Relaxed surfaces of SnAs2Zn2I2 (P-4m2)

Miller indices refer to the conventional cell with roughly a = 4.2 Å, c = 12.0 Å. A slab's termination, or an adsorbate's site, needn't be the most stable one. Unless it was free, the lattice is the bulk crystal's, which may come from another functional.

A (001) slab (2 As, 2 I, 1 Sn and 2 Zn atoms), relaxed in r2SCAN+rVV10:
7
Lattice="4.1562 0 0 0 4.1562 0 0 0 23.2556" pbc="T T F"
I 0 2.078 7.14
Zn 2.078 2.078 8.77
As 2.078 0 10.034
Sn 0 0 11.628
As 0 2.078 13.222
Zn 2.078 2.078 14.485
I 2.078 0 16.116
